Relaxed surfaces of RbLi2Sc3O6 (R3m)

Miller indices refer to the conventional cell with roughly a = 3.1 Å, c = 48.2 Å. A slab's termination, or an adsorbate's site, needn't be the most stable one. Unless it was free, the lattice is the bulk crystal's, which may come from another functional.

A (0001) slab (4 Li, 12 O, 2 Rb and 6 Sc atoms), relaxed in r2SCAN+rVV10 with the first 14 atoms held:
24
Lattice="3.1402 0 0 0 5.4391 0 0 0 32.0142" pbc="T T F"
O 0 1.813 12.328
O 1.57 4.533 12.328
Li 1.57 0.907 13.619
Li 0 3.626 13.619
O 0 0 14.936
O 1.57 2.72 14.936
Sc 0 1.813 16.034
Sc 1.57 4.533 16.034
O 1.57 0.907 17.145
O 0 3.626 17.145
Li 0 0 18.435
Li 1.57 2.72 18.435
O 0 1.813 19.753
O 1.57 4.533 19.753
Rb 0 0.02 8.237
O 1.57 0.874 10.123
O 0 3.663 10.112
Sc 1.57 2.721 11.106
Sc 0 0.004 11.321
Sc 1.57 0.894 20.815
Sc 0 3.649 20.901
O 0 0.024 21.93
O 1.57 2.692 21.977
Rb 0 1.741 23.806

A (11-20) slab (14 Li, 42 O, 7 Rb and 21 Sc atoms), relaxed in r2SCAN+rVV10 with the first 36 atoms held:
84
Lattice="5.4391 0 0 1.813 16.1142 0 0 0 25.3207" pbc="T T F"
Sc 0 0 11.09
O 1.813 1.111 11.09
Li 3.626 2.401 11.09
O 5.439 3.719 11.09
Sc 1.813 4.817 11.09
O 3.626 5.927 11.09
Rb 5.439 8.03 11.09
O 3.626 10.192 11.09
Sc 5.439 11.299 11.09
O 1.813 12.408 11.09
Li 3.626 13.699 11.09
O 5.439 15.016 11.09
Sc 2.72 0 12.66
O 4.533 1.111 12.66
Li 0.907 2.401 12.66
O 2.72 3.719 12.66
Sc 4.533 4.817 12.66
O 0.907 5.927 12.66
Rb 2.72 8.03 12.66
O 6.346 10.192 12.66
Sc 2.72 11.299 12.66
O 4.533 12.408 12.66
Li 6.346 13.699 12.66
O 2.72 15.016 12.66
Sc 0 0 14.23
O 1.813 1.111 14.23
Li 3.626 2.401 14.23
O 5.439 3.719 14.23
Sc 1.813 4.817 14.23
O 3.626 5.927 14.23
Rb 5.439 8.03 14.23
O 3.626 10.192 14.23
Sc 5.439 11.299 14.23
O 1.813 12.408 14.23
Li 3.626 13.699 14.23
O 5.439 15.016 14.23
Rb 5.014 7.72 6.91
O 3.343 5.783 7.825
O 3.915 10.157 7.891
Sc 0.045 0.069 8.104
O 1.746 1.153 8.106
O 5.41 3.646 8.105
Sc 1.723 4.635 8.102
Sc 5.515 11.328 8.122
O 1.803 12.39 8.119
O 5.649 15.083 8.061
Li 3.756 2.465 8.413
Li 3.337 13.549 8.405
Rb 2.664 7.994 9.194
Sc 4.486 4.884 9.403
O 0.871 5.904 9.396
Sc 2.766 11.162 9.418
Sc 4.565 16.1 9.414
O 4.569 1.155 9.534
O 2.704 3.674 9.54
O 6.362 10.167 9.483
O 4.528 12.41 9.485
Li 6.364 13.725 9.461
O 2.728 15 9.484
Li 0.897 2.361 9.592
Li 0.897 2.361 15.728
O 4.569 1.155 15.787
O 2.704 3.674 15.78
O 6.362 10.167 15.838
O 4.528 12.41 15.836
O 2.728 15 15.837
Sc 4.486 4.884 15.917
O 0.871 5.904 15.924
Sc 2.766 11.162 15.903
Li 6.364 13.725 15.859
Sc 4.565 16.1 15.906
Rb 2.664 7.994 16.126
Li 3.756 2.465 16.907
Li 3.337 13.549 16.916
Sc 0.045 0.069 17.217
O 1.746 1.153 17.215
O 5.41 3.646 17.215
Sc 1.723 4.635 17.219
Sc 5.515 11.328 17.198
O 1.803 12.39 17.202
O 5.649 15.083 17.26
O 3.915 10.157 17.43
O 3.343 5.783 17.496
Rb 5.014 7.72 18.411

A (11-20) slab (22 Li, 66 O, 11 Rb and 33 Sc atoms), relaxed in r2SCAN+rVV10 with the first 36 atoms held:
132
Lattice="5.4391 0 0 1.813 16.1142 0 0 0 31.6012" pbc="T T F"
Sc 0 0 14.23
O 1.813 1.111 14.23
Li 3.626 2.401 14.23
O 5.439 3.719 14.23
Sc 1.813 4.817 14.23
O 3.626 5.927 14.23
Rb 5.439 8.03 14.23
O 3.626 10.192 14.23
Sc 5.439 11.299 14.23
O 1.813 12.408 14.23
Li 3.626 13.699 14.23
O 5.439 15.016 14.23
Sc 2.72 0 15.801
O 4.533 1.111 15.801
Li 0.907 2.401 15.801
O 2.72 3.719 15.801
Sc 4.533 4.817 15.801
O 0.907 5.927 15.801
Rb 2.72 8.03 15.801
O 6.346 10.192 15.801
Sc 2.72 11.299 15.801
O 4.533 12.408 15.801
Li 6.346 13.699 15.801
O 2.72 15.016 15.801
Sc 0 0 17.371
O 1.813 1.111 17.371
Li 3.626 2.401 17.371
O 5.439 3.719 17.371
Sc 1.813 4.817 17.371
O 3.626 5.927 17.371
Rb 5.439 8.03 17.371
O 3.626 10.192 17.371
Sc 5.439 11.299 17.371
O 1.813 12.408 17.371
Li 3.626 13.699 17.371
O 5.439 15.016 17.371
Rb 4.962 7.49 6.769
O 3.254 5.629 7.734
O 4.038 10.025 7.935
O 5.323 3.501 8.104
Sc 1.638 4.485 8.086
Sc 5.626 11.243 8.146
O 1.908 12.324 8.12
O 5.705 15.053 8.114
Sc 0.084 0.076 8.179
O 1.821 1.134 8.187
Li 3.596 2.319 8.475
Li 3.423 13.511 8.45
Rb 2.589 7.881 9.002
Sc 4.397 4.782 9.35
O 0.773 5.823 9.294
Sc 2.888 11.092 9.417
Li 6.451 13.662 9.418
O 6.485 10.132 9.521
O 4.632 12.349 9.468
O 2.763 14.968 9.532
Sc 4.606 16.025 9.477
O 4.586 1.104 9.616
O 2.616 3.611 9.572
Li 0.879 2.319 9.691
Rb 5.368 8.016 10.762
O 3.528 5.907 10.991
O 5.371 3.738 11.092
Sc 1.739 4.815 11.111
O 3.727 10.172 11.104
Sc 5.537 11.291 11.15
O 1.903 12.355 11.098
O 1.805 1.076 11.166
Li 3.622 2.397 11.248
O 5.475 14.984 11.172
Sc 1.836 16.065 11.182
Li 3.614 13.639 11.274
Rb 2.697 8.032 12.505
O 2.684 3.73 12.639
Sc 4.502 4.85 12.614
O 0.869 5.936 12.617
Sc 2.754 11.265 12.644
O 4.571 12.407 12.646
O 4.546 1.113 12.677
Li 0.903 2.388 12.712
O 6.37 10.182 12.66
Li 6.345 13.689 12.708
O 2.733 14.971 12.697
Sc 4.541 16.103 12.663
O 4.546 1.113 18.925
Li 0.903 2.388 18.89
O 6.37 10.182 18.941
Li 6.345 13.689 18.893
O 2.733 14.971 18.905
Sc 4.541 16.103 18.938
O 2.684 3.73 18.962
Sc 4.502 4.85 18.987
O 0.869 5.936 18.984
Sc 2.754 11.265 18.957
O 4.571 12.407 18.955
Rb 2.697 8.032 19.096
Li 3.614 13.639 20.327
O 1.805 1.076 20.435
Li 3.622 2.397 20.353
O 5.475 14.984 20.429
Sc 1.836 16.065 20.419
O 5.371 3.738 20.509
Sc 1.739 4.815 20.49
O 3.727 10.172 20.497
Sc 5.537 11.291 20.451
O 1.903 12.355 20.503
O 3.528 5.907 20.61
Rb 5.368 8.016 20.839
Li 0.879 2.319 21.911
O 4.586 1.104 21.986
O 2.616 3.611 22.029
O 6.485 10.132 22.08
O 4.632 12.349 22.133
O 2.763 14.968 22.069
Sc 4.606 16.025 22.125
Sc 2.888 11.092 22.184
Li 6.451 13.662 22.183
Sc 4.397 4.782 22.252
O 0.773 5.823 22.307
Rb 2.589 7.881 22.599
Li 3.596 2.319 23.126
Li 3.423 13.511 23.151
Sc 0.084 0.076 23.423
O 1.821 1.134 23.414
O 5.323 3.501 23.498
Sc 1.638 4.485 23.515
Sc 5.626 11.243 23.455
O 1.908 12.324 23.482
O 5.705 15.053 23.487
O 4.038 10.025 23.666
O 3.254 5.629 23.867
Rb 4.962 7.49 24.832
